Relaxed crystal structures

LuAl (Pbcm), relaxed in r2SCAN+rVV10:
{"group": "Pbcm", "cell": {"a": 5.695, "b": 11.093, "c": 5.46}, "sites": [["Lu", "4d", 0.1023, 0.169, 0.25], ["Lu", "4d", 0.3402, 0.4825, 0.25], ["Al", "4c", 0.5688, 0.25, 0], ["Al", "4d", 0.157, 0.9039, 0.25]]}

LuAl3 (Pm-3m), relaxed in r2SCAN+rVV10:
{"group": "Pm-3m", "cell": {"a": 4.15}, "sites": [["Lu", "1a", 0, 0, 0], ["Al", "3c", 0, 0.5, 0.5]]}

LuAl2 (Fd-3m), relaxed in r2SCAN+rVV10:
{"group": "Fd-3m", "origin": 2, "cell": {"a": 7.685}, "sites": [["Lu", "8a", 0.125, 0.125, 0.125], ["Al", "16d", 0.5, 0.5, 0.5]]}

Lu2Al (P63/mmc), relaxed in r2SCAN+rVV10:
{"group": "P6_3/mmc", "cell": {"a": 5.063, "c": 6.41}, "sites": [["Lu", "2a", 0, 0, 0], ["Lu", "2d", "1/3", "2/3", 0.75], ["Al", "2c", "1/3", "2/3", 0.25]]}

Lu2Al (I4/mcm), relaxed in r2SCAN+rVV10:
{"group": "I4/mcm", "cell": {"a": 7.094, "c": 6.033}, "sites": [["Lu", "8h", 0.1698, 0.6698, 0], ["Al", "4a", 0, 0, 0.25]]}

LuAl2 (P6/mmm), relaxed in r2SCAN+rVV10:
{"group": "P6/mmm", "cell": {"a": 4.505, "c": 3.294}, "sites": [["Lu", "1a", 0, 0, 0], ["Al", "2d", "1/3", "2/3", 0.5]]}

LuAl (Cmcm), relaxed in r2SCAN+rVV10:
{"group": "Cmcm", "cell": {"a": 3.555, "b": 11.356, "c": 4.383}, "sites": [["Lu", "4c", 0, 0.1583, 0.25], ["Al", "4c", 0, 0.4324, 0.25]]}

LuAl (Pnma), relaxed in r2SCAN+rVV10:
{"group": "Pnma", "cell": {"a": 7.763, "b": 4.112, "c": 5.804}, "sites": [["Lu", "4c", 0.1755, 0.25, 0.1211], ["Al", "4c", 0.0385, 0.25, 0.6273]]}

Lu3Al2 (P4/mbm), relaxed in r2SCAN+rVV10:
{"group": "P4/mbm", "cell": {"a": 7.969, "c": 3.739}, "sites": [["Lu", "2a", 0, 0, 0], ["Lu", "4h", 0.1778, 0.6778, 0.5], ["Al", "4g", 0.3815, 0.8815, 0]]}

Lu3Al (P-62m), relaxed in PBE:
{"group": "P-62m", "cell": {"a": 8.426, "c": 3.431}, "sites": [["Lu", "3f", 0.5924, 0, 0], ["Lu", "3g", 0.2439, 0, 0.5], ["Al", "2d", "1/3", "2/3", 0.5]]}

Lu2Al (Pnma), relaxed in r2SCAN+rVV10:
{"group": "Pnma", "cell": {"a": 6.35, "b": 4.952, "c": 9.077}, "sites": [["Lu", "4c", 0.0243, 0.25, 0.2143], ["Lu", "4c", 0.1918, 0.25, 0.5727], ["Al", "4c", 0.7109, 0.25, 0.6017]]}
